Relaxed crystal structures

TiWFe4Al2 (I41/amd), relaxed in r2SCAN:
{"group": "I4_1/amd", "origin": 1, "cell": {"a": 5.779, "c": 11.558}, "sites": [["Ti", "4a", 0, 0, 0], ["W", "4b", 0, 0, 0.5], ["Al", "8e", 0, 0, 0.2485], ["Fe", "16f", 0.2542, 0.25, 0.125]]}

WMnFeAl (F-43m), relaxed in r2SCAN:
{"group": "F-43m", "cell": {"a": 5.817}, "sites": [["W", "4a", 0, 0, 0], ["Al", "4b", 0.5, 0.5, 0.5], ["Fe", "4c", 0.25, 0.25, 0.25], ["Mn", "4d", 0.75, 0.75, 0.75]]}

TiWFe4BeSi (I41md), relaxed in r2SCAN:
{"group": "I4_1md", "cell": {"a": 5.636, "c": 11.279}, "sites": [["Ti", "4a", 0, 0, 0], ["W", "4a", 0, 0, 0.504], ["Si", "4a", 0, 0, 0.2502], ["Be", "4a", 0, 0, 0.7514], ["Fe", "16c", 0.2521, 0.2492, 0.1267]]}

TiWMn2Fe2Si2 (I-42d), relaxed in r2SCAN:
{"group": "I-42d", "cell": {"a": 5.705, "c": 11.41}, "sites": [["Ti", "4a", 0, 0, 0], ["W", "4b", 0, 0, 0.5], ["Si", "8c", 0, 0, 0.2489], ["Mn", "8d", 0.254, 0.25, 0.125], ["Fe", "8d", 0.7496, 0.25, 0.125]]}

TiWFe2Os2Al2 (I-42d), relaxed in r2SCAN:
{"group": "I-42d", "cell": {"a": 5.971, "c": 11.944}, "sites": [["Ti", "4a", 0, 0, 0], ["W", "4b", 0, 0, 0.5], ["Al", "8c", 0, 0, 0.2487], ["Fe", "8d", 0.2533, 0.25, 0.125], ["Os", "8d", 0.7467, 0.25, 0.125]]}

VWMnFe3Al2 (R3m), relaxed in r2SCAN:
{"group": "R3m", "cell": {"a": 4.062, "c": 19.883}, "sites": [["W", "3a", 0, 0, 0], ["Fe", "3a", 0, 0, 0.1257], ["Al", "3a", 0, 0, 0.2481], ["Mn", "3a", 0, 0, 0.3754], ["V", "3a", 0, 0, 0.4988], ["Fe", "3a", 0, 0, 0.6232], ["Al", "3a", 0, 0, 0.7511], ["Fe", "3a", 0, 0, 0.8739]]}

TiWFe4Al2 (P4/mmm), relaxed in r2SCAN:
{"group": "P4/mmm", "cell": {"a": 4.087, "c": 5.776}, "sites": [["Ti", "1a", 0, 0, 0], ["W", "1d", 0.5, 0.5, 0.5], ["Al", "1b", 0, 0, 0.5], ["Al", "1c", 0.5, 0.5, 0], ["Fe", "4i", 0, 0.5, 0.2537]]}

TiWFe4Al2 (R3m), relaxed in r2SCAN:
{"group": "R3m", "cell": {"a": 9.561, "c": 11.933}, "sites": [["Al", "3a", 0, 0, 0], ["Ti", "9b", 0.1672, 0.8328, 0.3322], ["Al", "3a", 0, 0, 0.2471], ["W", "9b", 0.1673, 0.8327, 0.5811], ["Al", "3a", 0, 0, 0.6235], ["Al", "9b", 0.8325, 0.1675, 0.2903], ["Fe", "9b", 0.0823, 0.9177, 0.7916], ["Fe", "9b", 0.9167, 0.0833, 0.457], ["Fe", "18c", 0.4163, 0.3336, 0.4561]]}
